Relaxed structures from a DFT study of these cases:
- a 2-atom Ti cluster on TiN(111), with a full layer of O in the places of the next N
- a single Ti adatom on TiN(111), with a full layer of O in the places of the next N
- a 3-atom Ti cluster on TiN(111), with a full layer of O in the places of the next N
- a 4-atom Ti cluster on TiN(111), with a full layer of O in the places of the next N
- a 5-atom Ti cluster on TiN(111), with a full layer of O in the places of the next N
- a 6-atom Ti cluster on TiN(111), with a full layer of O in the places of the next N

They can include metastable forms and reference structures, such as a clean host or a free molecule. Learned potentials proposed many of the starting structures, and made any amorphous part.

A slab (N36O24Ti53, net moment 3.4 μB), relaxed in r2SCAN+rVV10 with the first 48 atoms held:
113
Lattice="10.3475 0 0 -5.1737 8.9612 0 0 0 27.7" pbc="T T F"
O 1.725 0 2
O 6.898 0 2
O -0.862 1.494 2
O 4.311 1.494 2
O 1.725 2.987 2
O 6.898 2.987 2
O -0.862 4.481 2
O 4.311 4.481 2
O -3.449 5.974 2
O 1.725 5.974 2
O -0.862 7.468 2
O 4.311 7.468 2
Ti 3.449 0 2.95
Ti 8.623 0 2.95
Ti 0.862 1.494 2.95
Ti 6.036 1.494 2.95
Ti -1.725 2.987 2.95
Ti 3.449 2.987 2.95
Ti 0.862 4.481 2.95
Ti 6.036 4.481 2.95
Ti -1.725 5.974 2.95
Ti 3.449 5.974 2.95
Ti -4.312 7.468 2.95
Ti 0.862 7.468 2.95
N 0 0 4.17
N 5.174 0 4.17
N 2.587 1.494 4.17
N 7.761 1.494 4.17
N 0 2.987 4.17
N 5.174 2.987 4.17
N -2.587 4.481 4.17
N 2.587 4.481 4.17
N 0 5.974 4.17
N 5.174 5.974 4.17
N -2.587 7.468 4.17
N 2.587 7.468 4.17
Ti 1.725 0 5.389
Ti 6.898 0 5.389
Ti -0.862 1.494 5.389
Ti 4.311 1.494 5.389
Ti 1.725 2.987 5.389
Ti 6.898 2.987 5.389
Ti -0.862 4.481 5.389
Ti 4.311 4.481 5.389
Ti -3.449 5.974 5.389
Ti 1.725 5.974 5.389
Ti -0.862 7.468 5.389
Ti 4.311 7.468 5.389
N 3.449 0.002 6.617
N 0.871 1.491 6.614
N 6.033 1.49 6.618
N 3.447 2.985 6.611
N 8.62 2.986 6.613
N 0.872 4.48 6.618
N 6.035 4.477 6.613
N -1.725 5.974 6.614
N 3.442 5.98 6.613
N 0.864 7.469 6.617
N 6.029 7.476 6.617
N 3.447 8.958 6.612
Ti 2.592 1.5 7.848
Ti 7.759 1.493 7.835
Ti -0.002 2.981 7.81
Ti 5.173 2.984 7.837
Ti -2.588 4.482 7.822
Ti -0.007 5.968 7.814
Ti 5.168 5.97 7.807
Ti -2.593 7.459 7.812
Ti 10.331 0.026 7.864
Ti 2.617 4.48 7.866
Ti 2.588 7.475 7.851
Ti -0.002 8.959 7.864
N -0.851 4.483 9.049
N -0.864 7.464 9.049
N 1.714 0.02 9.052
N 4.292 1.493 9.067
N 9.492 1.48 9.055
N 1.734 2.987 9.075
N 6.883 2.96 9.053
N 4.295 4.48 9.056
N -3.45 5.984 9.05
N 1.746 5.976 9.053
N 4.308 7.475 9.074
N 1.731 8.944 9.068
Ti 8.646 2.928 10.137
Ti 5.969 4.471 10.137
Ti 3.403 0.022 10.243
Ti 5.983 1.407 10.242
Ti 0.934 4.49 10.237
Ti -1.689 6.017 10.241
Ti -4.341 7.531 10.239
Ti 8.601 0.015 10.329
Ti 0.852 1.526 10.312
Ti 3.473 2.972 10.334
Ti 3.484 5.982 10.315
Ti 0.904 7.436 10.252
O -0.014 0.023 11.26
O 2.584 1.502 11.273
O 7.715 4.414 11.342
O 2.616 4.48 11.261
O 2.597 7.471 11.273
O 7.72 1.558 11.435
O 5.25 2.986 11.427
O -0.043 3.051 11.392
O 5.248 5.971 11.388
O -0.05 8.878 11.429
O 0.135 5.926 11.495
O -2.693 7.55 11.479
Ti -0.961 7.3 12.444
Ti -0.941 4.507 12.499
Ti -3.385 5.92 12.516
Ti 6.899 2.95 12.584
Ti -2.085 5.306 14.55

A slab (N36O24Ti53, net moment 4.2 μB), relaxed in r2SCAN+rVV10 with the first 48 atoms held:
113
Lattice="10.3475 0 0 -5.1737 8.9612 0 0 0 27.7" pbc="T T F"
O 1.725 0 2
O 6.898 0 2
O -0.862 1.494 2
O 4.311 1.494 2
O 1.725 2.987 2
O 6.898 2.987 2
O -0.862 4.481 2
O 4.311 4.481 2
O -3.449 5.974 2
O 1.725 5.974 2
O -0.862 7.468 2
O 4.311 7.468 2
Ti 3.449 0 2.95
Ti 8.623 0 2.95
Ti 0.862 1.494 2.95
Ti 6.036 1.494 2.95
Ti -1.725 2.987 2.95
Ti 3.449 2.987 2.95
Ti 0.862 4.481 2.95
Ti 6.036 4.481 2.95
Ti -1.725 5.974 2.95
Ti 3.449 5.974 2.95
Ti -4.312 7.468 2.95
Ti 0.862 7.468 2.95
N 0 0 4.17
N 5.174 0 4.17
N 2.587 1.494 4.17
N 7.761 1.494 4.17
N 0 2.987 4.17
N 5.174 2.987 4.17
N -2.587 4.481 4.17
N 2.587 4.481 4.17
N 0 5.974 4.17
N 5.174 5.974 4.17
N -2.587 7.468 4.17
N 2.587 7.468 4.17
Ti 1.725 0 5.389
Ti 6.898 0 5.389
Ti -0.862 1.494 5.389
Ti 4.311 1.494 5.389
Ti 1.725 2.987 5.389
Ti 6.898 2.987 5.389
Ti -0.862 4.481 5.389
Ti 4.311 4.481 5.389
Ti -3.449 5.974 5.389
Ti 1.725 5.974 5.389
Ti -0.862 7.468 5.389
Ti 4.311 7.468 5.389
N 8.633 0.004 6.619
N 0.866 1.498 6.62
N 6.032 1.493 6.618
N -1.716 2.983 6.621
N 3.448 2.991 6.615
N 0.862 4.481 6.617
N 6.033 4.487 6.619
N -1.731 5.97 6.619
N 3.444 5.979 6.616
N -4.309 7.467 6.617
N 0.857 7.459 6.617
N -1.723 8.956 6.623
Ti 0.024 0.008 7.845
Ti 2.601 1.486 7.832
Ti 7.746 1.49 7.83
Ti 5.173 2.983 7.838
Ti 2.591 4.486 7.847
Ti 7.753 4.466 7.836
Ti -0.011 5.964 7.845
Ti 5.162 5.979 7.841
Ti 2.579 7.479 7.821
Ti 0.013 8.955 7.835
Ti 0.007 2.99 7.877
Ti -2.588 7.463 7.864
N 6.911 2.997 9.047
N 4.313 4.492 9.041
N 1.739 8.954 9.03
N -0.85 1.474 9.074
N 4.29 1.512 9.065
N 1.725 2.967 9.057
N -0.878 4.482 9.058
N -3.441 5.975 9.088
N 1.717 5.982 9.065
N -0.879 7.45 9.055
N 4.332 7.479 9.06
N -3.457 8.954 9.08
Ti 6.045 1.501 10.131
Ti -1.666 2.989 10.225
Ti 3.386 3.082 10.241
Ti 0.829 4.421 10.23
Ti 6.015 4.524 10.216
Ti 3.485 5.992 10.227
Ti 0.834 7.477 10.174
Ti -1.763 8.924 10.215
Ti 3.482 8.943 10.237
Ti 0.906 1.48 10.33
Ti -1.705 5.929 10.329
Ti -4.288 7.468 10.368
O 0.007 2.979 11.282
O 5.163 5.982 11.275
O -2.579 7.461 11.279
O 5.178 8.949 11.276
O 5.201 0.008 11.45
O 2.666 1.501 11.435
O 5.156 3.002 11.437
O 7.711 4.386 11.428
O 7.758 1.476 11.462
O 2.572 4.519 11.457
O 0.009 5.963 11.452
O 2.569 7.517 11.501
Ti 1.673 5.97 12.36
Ti 4.405 1.498 12.518
Ti 6.827 2.879 12.544
Ti 6.798 0.129 12.678
Ti 5.963 1.505 14.553

A slab (N36O24Ti53, net moment 5.4 μB), relaxed in r2SCAN+rVV10 with the first 48 atoms held:
113
Lattice="10.3475 0 0 -5.1737 8.9612 0 0 0 27.7" pbc="T T F"
O 1.725 0 2
O 6.898 0 2
O -0.862 1.494 2
O 4.311 1.494 2
O 1.725 2.987 2
O 6.898 2.987 2
O -0.862 4.481 2
O 4.311 4.481 2
O -3.449 5.974 2
O 1.725 5.974 2
O -0.862 7.468 2
O 4.311 7.468 2
Ti 3.449 0 2.95
Ti 8.623 0 2.95
Ti 0.862 1.494 2.95
Ti 6.036 1.494 2.95
Ti -1.725 2.987 2.95
Ti 3.449 2.987 2.95
Ti 0.862 4.481 2.95
Ti 6.036 4.481 2.95
Ti -1.725 5.974 2.95
Ti 3.449 5.974 2.95
Ti -4.312 7.468 2.95
Ti 0.862 7.468 2.95
N 0 0 4.17
N 5.174 0 4.17
N 2.587 1.494 4.17
N 7.761 1.494 4.17
N 0 2.987 4.17
N 5.174 2.987 4.17
N -2.587 4.481 4.17
N 2.587 4.481 4.17
N 0 5.974 4.17
N 5.174 5.974 4.17
N -2.587 7.468 4.17
N 2.587 7.468 4.17
Ti 1.725 0 5.389
Ti 6.898 0 5.389
Ti -0.862 1.494 5.389
Ti 4.311 1.494 5.389
Ti 1.725 2.987 5.389
Ti 6.898 2.987 5.389
Ti -0.862 4.481 5.389
Ti 4.311 4.481 5.389
Ti -3.449 5.974 5.389
Ti 1.725 5.974 5.389
Ti -0.862 7.468 5.389
Ti 4.311 7.468 5.389
N 3.454 0.002 6.627
N 0.872 1.493 6.612
N 6.03 1.489 6.619
N 3.451 2.982 6.626
N 8.619 2.98 6.611
N 0.871 4.48 6.609
N 6.016 4.481 6.611
N -1.728 5.981 6.61
N 3.452 5.979 6.626
N 0.872 7.469 6.613
N 6.03 7.472 6.619
N 3.455 8.959 6.627
Ti 7.744 1.481 7.849
Ti 0.008 2.991 7.816
Ti 2.588 4.481 7.835
Ti 7.733 4.481 7.807
Ti 0.008 5.97 7.814
Ti -2.604 7.48 7.849
Ti 0.022 0.018 7.862
Ti 2.585 1.485 7.865
Ti 5.186 2.984 7.854
Ti 5.186 5.979 7.855
Ti 2.584 7.477 7.865
Ti 0.022 8.944 7.862
N 1.715 2.973 9.037
N 6.897 2.972 9.043
N -0.834 4.481 9.002
N 4.327 4.481 9.04
N -3.45 5.99 9.043
N 1.715 5.989 9.037
N 6.899 0.037 9.096
N 4.312 1.49 9.102
N 9.474 1.457 9.051
N -0.873 7.504 9.051
N 4.312 7.471 9.102
N -3.449 8.925 9.096
Ti -1.713 2.987 10.09
Ti -1.713 5.974 10.09
Ti 0.841 1.418 10.217
Ti 0.914 4.481 10.233
Ti 6.093 4.481 10.183
Ti 0.841 7.544 10.218
Ti 3.42 0.039 10.33
Ti 6.024 1.503 10.331
Ti 3.423 3.024 10.261
Ti 3.423 5.937 10.261
Ti 6.024 7.458 10.332
Ti 3.42 8.925 10.33
O 5.167 0.005 11.296
O 5.167 8.958 11.296
O 7.821 1.625 11.446
O -0.028 2.94 11.427
O 5.188 3.054 11.433
O -2.514 4.481 11.416
O 5.188 5.907 11.434
O -0.029 6.022 11.427
O -2.527 7.337 11.446
O 2.52 1.543 11.456
O 2.519 7.418 11.457
Ti 1.704 3.059 12.414
Ti 4.267 4.48 12.368
Ti 1.704 5.902 12.414
Ti -1.691 3.009 12.677
Ti -1.69 5.953 12.678
O 2.633 4.481 13.389

A slab (N36O24Ti53, net moment 0.6 μB), relaxed in RPBE with the first 48 atoms held:
113
Lattice="10.3475 0 0 -5.1737 8.9612 0 0 0 27.7" pbc="T T F"
O 1.725 0 2
O 6.898 0 2
O -0.862 1.494 2
O 4.311 1.494 2
O 1.725 2.987 2
O 6.898 2.987 2
O -0.862 4.481 2
O 4.311 4.481 2
O -3.449 5.974 2
O 1.725 5.974 2
O -0.862 7.468 2
O 4.311 7.468 2
Ti 3.449 0 2.95
Ti 8.623 0 2.95
Ti 0.862 1.494 2.95
Ti 6.036 1.494 2.95
Ti -1.725 2.987 2.95
Ti 3.449 2.987 2.95
Ti 0.862 4.481 2.95
Ti 6.036 4.481 2.95
Ti -1.725 5.974 2.95
Ti 3.449 5.974 2.95
Ti -4.312 7.468 2.95
Ti 0.862 7.468 2.95
N 0 0 4.17
N 5.174 0 4.17
N 2.587 1.494 4.17
N 7.761 1.494 4.17
N 0 2.987 4.17
N 5.174 2.987 4.17
N -2.587 4.481 4.17
N 2.587 4.481 4.17
N 0 5.974 4.17
N 5.174 5.974 4.17
N -2.587 7.468 4.17
N 2.587 7.468 4.17
Ti 1.725 0 5.389
Ti 6.898 0 5.389
Ti -0.862 1.494 5.389
Ti 4.311 1.494 5.389
Ti 1.725 2.987 5.389
Ti 6.898 2.987 5.389
Ti -0.862 4.481 5.389
Ti 4.311 4.481 5.389
Ti -3.449 5.974 5.389
Ti 1.725 5.974 5.389
Ti -0.862 7.468 5.389
Ti 4.311 7.468 5.389
N 8.622 -0.001 6.645
N 8.62 2.982 6.649
N 6.033 4.481 6.648
N 0.865 1.497 6.653
N 6.033 1.492 6.652
N 3.44 2.993 6.654
N 0.862 4.48 6.653
N -1.727 5.973 6.655
N 3.451 5.98 6.652
N -4.309 7.47 6.652
N 0.859 7.475 6.658
N -1.723 8.959 6.656
Ti 5.169 0.011 7.907
Ti 2.589 1.492 7.891
Ti 7.746 1.478 7.883
Ti -0.011 2.995 7.887
Ti 5.17 2.987 7.877
Ti 2.582 4.501 7.899
Ti 7.755 4.467 7.885
Ti -0.006 5.977 7.893
Ti 5.182 5.98 7.876
Ti -2.583 7.471 7.894
Ti 2.584 7.479 7.899
Ti 5.168 8.959 7.877
N 1.744 0.006 9.116
N 6.905 0.012 9.148
N -0.84 1.492 9.114
N 4.302 1.503 9.116
N 6.883 3 9.111
N -0.849 4.491 9.13
N 4.295 4.46 9.124
N 1.701 5.958 9.124
N 6.889 5.957 9.119
N -0.859 7.445 9.142
N 4.321 7.481 9.132
N 1.726 2.987 9.169
Ti 3.496 -0.001 10.328
Ti 8.628 0.049 10.347
Ti 6.044 1.538 10.269
Ti -1.679 2.988 10.285
Ti 5.99 4.502 10.338
Ti 3.405 5.94 10.286
Ti 0.917 7.439 10.298
Ti -4.293 7.47 10.296
Ti 0.857 1.487 10.371
Ti 3.45 2.969 10.396
Ti 0.862 4.491 10.432
Ti -1.76 5.915 10.352
O -0.012 2.985 11.383
O 2.587 4.498 11.388
O 7.78 1.478 11.587
O 7.768 4.46 11.596
O -0.013 6.003 11.562
O 5.154 5.953 11.585
O 2.569 7.469 11.582
O -0.021 0.045 11.738
O 2.567 1.593 11.695
O -2.572 7.293 11.715
O 5.121 2.959 11.791
Ti 6.954 2.958 12.42
Ti 4.284 7.401 12.441
Ti -3.284 8.889 12.526
Ti -0.74 7.525 12.629
Ti 4.32 1.265 12.769
O 0.05 8.877 13.627

A slab (N36O24Ti53, net moment 2 μB), relaxed in PBEsol with the first 48 atoms held:
113
Lattice="10.3475 0 0 -5.1737 8.9612 0 0 0 27.7" pbc="T T F"
O 1.725 0 2
O 6.898 0 2
O -0.862 1.494 2
O 4.311 1.494 2
O 1.725 2.987 2
O 6.898 2.987 2
O -0.862 4.481 2
O 4.311 4.481 2
O -3.449 5.974 2
O 1.725 5.974 2
O -0.862 7.468 2
O 4.311 7.468 2
Ti 3.449 0 2.95
Ti 8.623 0 2.95
Ti 0.862 1.494 2.95
Ti 6.036 1.494 2.95
Ti -1.725 2.987 2.95
Ti 3.449 2.987 2.95
Ti 0.862 4.481 2.95
Ti 6.036 4.481 2.95
Ti -1.725 5.974 2.95
Ti 3.449 5.974 2.95
Ti -4.312 7.468 2.95
Ti 0.862 7.468 2.95
N 0 0 4.17
N 5.174 0 4.17
N 2.587 1.494 4.17
N 7.761 1.494 4.17
N 0 2.987 4.17
N 5.174 2.987 4.17
N -2.587 4.481 4.17
N 2.587 4.481 4.17
N 0 5.974 4.17
N 5.174 5.974 4.17
N -2.587 7.468 4.17
N 2.587 7.468 4.17
Ti 1.725 0 5.389
Ti 6.898 0 5.389
Ti -0.862 1.494 5.389
Ti 4.311 1.494 5.389
Ti 1.725 2.987 5.389
Ti 6.898 2.987 5.389
Ti -0.862 4.481 5.389
Ti 4.311 4.481 5.389
Ti -3.449 5.974 5.389
Ti 1.725 5.974 5.389
Ti -0.862 7.468 5.389
Ti 4.311 7.468 5.389
N 0.862 1.501 6.606
N 6.033 1.493 6.603
N 3.443 2.991 6.606
N 8.622 2.985 6.601
N 0.863 4.479 6.603
N 6.038 4.481 6.6
N -1.727 5.978 6.609
N 3.452 5.973 6.601
N -4.309 7.47 6.603
N 0.861 7.472 6.609
N -1.723 8.958 6.612
N 3.448 8.96 6.6
Ti 5.178 0.005 7.811
Ti 10.346 0 7.804
Ti 2.585 1.496 7.792
Ti 7.754 1.491 7.789
Ti -0.006 2.998 7.814
Ti 5.175 2.989 7.804
Ti 2.581 4.491 7.814
Ti 7.761 4.467 7.806
Ti -0.003 5.98 7.816
Ti 5.179 5.979 7.789
Ti -2.593 7.466 7.811
Ti 2.598 7.46 7.806
N 1.735 0.009 9.005
N 6.923 0 9.004
N -0.834 1.495 9.003
N 4.299 1.489 9.005
N 6.886 2.985 9.01
N -0.85 4.496 9.014
N 4.296 4.457 9.003
N 1.705 5.971 9.014
N 6.886 5.953 9.004
N -0.855 7.456 9.035
N 4.32 7.478 9.01
N 1.721 2.993 9.052
Ti -1.669 2.993 10.148
Ti 3.417 5.929 10.148
Ti 8.624 0.053 10.192
Ti 0.869 1.512 10.246
Ti 6.052 1.482 10.166
Ti 3.43 2.991 10.246
Ti 5.99 4.506 10.192
Ti -1.768 5.911 10.211
Ti 6.038 7.448 10.167
Ti 0.939 7.474 10.211
Ti -1.723 8.96 10.196
Ti 0.849 4.504 10.27
O -0.017 3.001 11.21
O 2.583 4.503 11.21
O 7.812 1.482 11.389
O 7.752 4.445 11.395
O 5.158 5.923 11.389
O -0.015 6 11.368
O 2.622 7.457 11.394
O 0 0.045 11.494
O 5.135 3.01 11.494
O -2.684 7.273 11.537
O 0.217 8.948 11.537
O 2.501 1.642 11.551
Ti 6.939 2.93 12.204
Ti 4.341 7.404 12.204
Ti 4.28 1.345 12.34
Ti -0.882 7.503 12.271
Ti -3.305 8.913 12.34

A slab (N36O24Ti53, net moment 3.3 μB), relaxed in RPBE with the first 48 atoms held:
113
Lattice="10.3475 0 0 -5.1737 8.9612 0 0 0 27.7" pbc="T T F"
O 1.725 0 2
O 6.898 0 2
O -0.862 1.494 2
O 4.311 1.494 2
O 1.725 2.987 2
O 6.898 2.987 2
O -0.862 4.481 2
O 4.311 4.481 2
O -3.449 5.974 2
O 1.725 5.974 2
O -0.862 7.468 2
O 4.311 7.468 2
Ti 3.449 0 2.95
Ti 8.623 0 2.95
Ti 0.862 1.494 2.95
Ti 6.036 1.494 2.95
Ti -1.725 2.987 2.95
Ti 3.449 2.987 2.95
Ti 0.862 4.481 2.95
Ti 6.036 4.481 2.95
Ti -1.725 5.974 2.95
Ti 3.449 5.974 2.95
Ti -4.312 7.468 2.95
Ti 0.862 7.468 2.95
N 0 0 4.17
N 5.174 0 4.17
N 2.587 1.494 4.17
N 7.761 1.494 4.17
N 0 2.987 4.17
N 5.174 2.987 4.17
N -2.587 4.481 4.17
N 2.587 4.481 4.17
N 0 5.974 4.17
N 5.174 5.974 4.17
N -2.587 7.468 4.17
N 2.587 7.468 4.17
Ti 1.725 0 5.389
Ti 6.898 0 5.389
Ti -0.862 1.494 5.389
Ti 4.311 1.494 5.389
Ti 1.725 2.987 5.389
Ti 6.898 2.987 5.389
Ti -0.862 4.481 5.389
Ti 4.311 4.481 5.389
Ti -3.449 5.974 5.389
Ti 1.725 5.974 5.389
Ti -0.862 7.468 5.389
Ti 4.311 7.468 5.389
N 3.45 2.992 6.649
N 0.861 4.481 6.647
N 3.446 5.98 6.648
N -4.311 7.468 6.65
N 8.636 0.005 6.654
N 0.868 1.498 6.653
N 6.035 1.49 6.65
N -1.716 2.985 6.653
N 6.031 4.486 6.652
N -1.731 5.97 6.653
N 0.856 7.463 6.65
N -1.721 8.954 6.657
Ti 0.03 0.011 7.904
Ti 5.184 0.003 7.895
Ti 2.605 1.484 7.885
Ti 7.753 1.497 7.886
Ti 0.011 2.989 7.921
Ti 5.181 2.974 7.89
Ti 2.588 4.491 7.896
Ti 7.75 4.465 7.892
Ti -0.012 5.969 7.894
Ti 5.166 5.98 7.888
Ti -2.595 7.46 7.917
Ti 2.579 7.481 7.873
N 4.294 1.513 9.142
N 1.728 2.971 9.129
N 6.91 2.997 9.124
N -0.874 4.481 9.132
N 4.31 4.492 9.118
N 1.717 5.977 9.104
N -0.867 7.454 9.143
N 4.325 7.48 9.139
N 1.735 8.953 9.114
N 9.493 1.473 9.153
N -3.44 5.98 9.162
N -3.455 8.953 9.156
Ti 6.047 1.505 10.225
Ti -1.667 2.994 10.315
Ti 3.39 3.054 10.324
Ti 0.841 4.435 10.318
Ti 6.023 4.534 10.301
Ti 3.457 5.992 10.327
Ti 0.868 7.435 10.281
Ti -1.77 8.93 10.304
Ti 3.473 8.938 10.339
Ti 0.892 1.485 10.418
Ti -1.705 5.941 10.422
Ti -4.293 7.466 10.467
O 0.007 2.987 11.401
O 5.159 5.977 11.395
O -2.581 7.465 11.408
O 5.177 8.952 11.403
O 5.211 0.024 11.623
O 2.646 1.494 11.583
O 7.752 1.495 11.631
O 5.16 2.994 11.594
O 7.721 4.415 11.576
O 2.588 4.476 11.609
O -0.006 5.96 11.61
O 2.595 7.529 11.706
Ti 1.698 5.958 12.43
Ti 4.373 1.508 12.678
Ti 6.833 2.926 12.682
Ti 6.804 0.146 12.854
Ti 5.943 1.555 14.754

A slab (N36O24Ti53, net moment 2.6 μB), relaxed in PBEsol with the first 48 atoms held:
113
Lattice="10.3475 0 0 -5.1737 8.9612 0 0 0 27.7" pbc="T T F"
O 1.725 0 2
O 6.898 0 2
O -0.862 1.494 2
O 4.311 1.494 2
O 1.725 2.987 2
O 6.898 2.987 2
O -0.862 4.481 2
O 4.311 4.481 2
O -3.449 5.974 2
O 1.725 5.974 2
O -0.862 7.468 2
O 4.311 7.468 2
Ti 3.449 0 2.95
Ti 8.623 0 2.95
Ti 0.862 1.494 2.95
Ti 6.036 1.494 2.95
Ti -1.725 2.987 2.95
Ti 3.449 2.987 2.95
Ti 0.862 4.481 2.95
Ti 6.036 4.481 2.95
Ti -1.725 5.974 2.95
Ti 3.449 5.974 2.95
Ti -4.312 7.468 2.95
Ti 0.862 7.468 2.95
N 0 0 4.17
N 5.174 0 4.17
N 2.587 1.494 4.17
N 7.761 1.494 4.17
N 0 2.987 4.17
N 5.174 2.987 4.17
N -2.587 4.481 4.17
N 2.587 4.481 4.17
N 0 5.974 4.17
N 5.174 5.974 4.17
N -2.587 7.468 4.17
N 2.587 7.468 4.17
Ti 1.725 0 5.389
Ti 6.898 0 5.389
Ti -0.862 1.494 5.389
Ti 4.311 1.494 5.389
Ti 1.725 2.987 5.389
Ti 6.898 2.987 5.389
Ti -0.862 4.481 5.389
Ti 4.311 4.481 5.389
Ti -3.449 5.974 5.389
Ti 1.725 5.974 5.389
Ti -0.862 7.468 5.389
Ti 4.311 7.468 5.389
N 8.633 0.005 6.605
N 0.862 1.5 6.603
N 6.036 1.489 6.608
N -1.717 2.986 6.604
N 3.45 2.991 6.602
N 0.862 4.485 6.596
N 6.032 4.483 6.604
N -1.728 5.974 6.603
N 3.447 5.973 6.597
N 0.857 7.465 6.604
N 6.032 7.467 6.599
N -1.719 8.957 6.608
Ti 0.025 0.01 7.817
Ti 5.18 0 7.81
Ti 2.593 1.487 7.8
Ti 7.761 1.498 7.799
Ti 0.014 2.997 7.827
Ti 5.179 2.975 7.804
Ti 2.581 4.49 7.82
Ti 7.756 4.478 7.807
Ti -0.011 5.97 7.817
Ti 5.169 5.979 7.802
Ti -2.601 7.463 7.818
Ti 2.588 7.471 7.781
N 6.908 0.002 9.005
N -0.85 1.475 9.036
N 4.295 1.515 9.025
N 1.731 2.968 9.019
N 6.906 2.997 9.005
N -0.88 4.475 9.019
N 4.308 4.497 9.005
N -3.444 5.974 9.047
N 1.717 5.98 8.991
N -0.875 7.449 9.023
N 4.324 7.483 9.021
N -3.451 8.954 9.037
Ti 6.042 1.523 10.156
Ti -1.672 2.979 10.182
Ti 3.409 3.059 10.198
Ti 0.833 4.431 10.17
Ti 6.004 4.518 10.183
Ti 3.454 6.008 10.187
Ti 0.862 7.44 10.151
Ti -1.758 8.92 10.17
Ti 3.467 8.941 10.224
Ti 0.9 1.488 10.27
Ti -1.709 5.939 10.276
Ti -4.296 7.464 10.302
O 0.016 2.99 11.22
O 5.158 5.987 11.212
O -2.591 7.458 11.221
O -5.159 8.952 11.213
O 2.641 1.492 11.38
O 7.87 1.496 11.433
O 5.1 3.093 11.432
O 7.723 4.418 11.374
O 2.571 4.497 11.402
O -0.022 5.95 11.407
O -0.033 8.888 11.409
O 2.613 7.506 11.516
Ti 1.676 5.97 12.209
Ti 4.413 1.497 12.376
Ti 6.823 2.887 12.373
Ti 6.8 0.159 12.457
Ti 5.99 1.433 14.444

A slab (N36O24Ti54, net moment 7.1 μB), relaxed in r2SCAN+rVV10 with the first 48 atoms held:
114
Lattice="10.3475 0 0 -5.1737 8.9612 0 0 0 27.7" pbc="T T F"
O 1.725 0 2
O 6.898 0 2
O -0.862 1.494 2
O 4.311 1.494 2
O 1.725 2.987 2
O 6.898 2.987 2
O -0.862 4.481 2
O 4.311 4.481 2
O -3.449 5.974 2
O 1.725 5.974 2
O -0.862 7.468 2
O 4.311 7.468 2
Ti 3.449 0 2.95
Ti 8.623 0 2.95
Ti 0.862 1.494 2.95
Ti 6.036 1.494 2.95
Ti -1.725 2.987 2.95
Ti 3.449 2.987 2.95
Ti 0.862 4.481 2.95
Ti 6.036 4.481 2.95
Ti -1.725 5.974 2.95
Ti 3.449 5.974 2.95
Ti -4.312 7.468 2.95
Ti 0.862 7.468 2.95
N 0 0 4.17
N 5.174 0 4.17
N 2.587 1.494 4.17
N 7.761 1.494 4.17
N 0 2.987 4.17
N 5.174 2.987 4.17
N -2.587 4.481 4.17
N 2.587 4.481 4.17
N 0 5.974 4.17
N 5.174 5.974 4.17
N -2.587 7.468 4.17
N 2.587 7.468 4.17
Ti 1.725 0 5.389
Ti 6.898 0 5.389
Ti -0.862 1.494 5.389
Ti 4.311 1.494 5.389
Ti 1.725 2.987 5.389
Ti 6.898 2.987 5.389
Ti -0.862 4.481 5.389
Ti 4.311 4.481 5.389
Ti -3.449 5.974 5.389
Ti 1.725 5.974 5.389
Ti -0.862 7.468 5.389
Ti 4.311 7.468 5.389
N 3.443 0.011 6.619
N 0.859 1.492 6.611
N 6.032 1.495 6.611
N 3.452 2.99 6.611
N 8.617 2.976 6.62
N 0.861 4.483 6.626
N 6.037 4.477 6.611
N -1.722 5.974 6.626
N 3.462 5.974 6.62
N -4.311 7.472 6.611
N 0.861 7.465 6.626
N 3.452 8.959 6.611
Ti -0.008 2.988 7.824
Ti -2.582 4.474 7.823
Ti 2.59 4.488 7.823
Ti 0 5.974 7.836
Ti -2.582 7.474 7.823
Ti 2.59 7.46 7.823
Ti -0.008 8.96 7.823
Ti 0 0 7.85
Ti 2.567 1.528 7.855
Ti 7.741 1.46 7.855
Ti 5.174 2.987 7.85
Ti 5.213 5.974 7.855
N 1.727 0.016 9.051
N 4.297 1.499 9.051
N 9.47 1.488 9.051
N 1.719 2.996 9.052
N 6.901 2.971 9.051
N -0.874 4.46 9.082
N 4.324 4.49 9.051
N -3.438 5.974 9.052
N 1.749 5.974 9.082
N -0.875 7.489 9.082
N 4.324 7.458 9.051
N 1.719 8.952 9.052
Ti 0.818 1.471 10.235
Ti 5.992 1.516 10.236
Ti 3.49 3.015 10.236
Ti 0.894 4.427 10.214
Ti 6.039 4.431 10.235
Ti -1.787 5.974 10.214
Ti -4.308 7.517 10.235
Ti 0.893 7.521 10.215
Ti 3.491 8.934 10.236
Ti 3.397 0.089 10.26
Ti 8.571 2.898 10.26
Ti 3.553 5.974 10.26
O 0 0 11.277
O 5.174 2.987 11.277
O 7.7 1.389 11.421
O 2.527 1.598 11.421
O -0.001 5.973 11.362
O 5.295 5.974 11.421
O 5.062 0.057 11.5
O -0.112 2.932 11.501
O 7.769 4.356 11.501
O 2.692 4.55 11.502
O 2.692 7.4 11.501
O -2.58 7.593 11.502
Ti 1.645 3.123 12.446
Ti -3.292 5.973 12.447
Ti 1.646 8.825 12.447
Ti -0.808 4.575 12.607
Ti 1.617 5.975 12.604
Ti -0.808 7.375 12.604
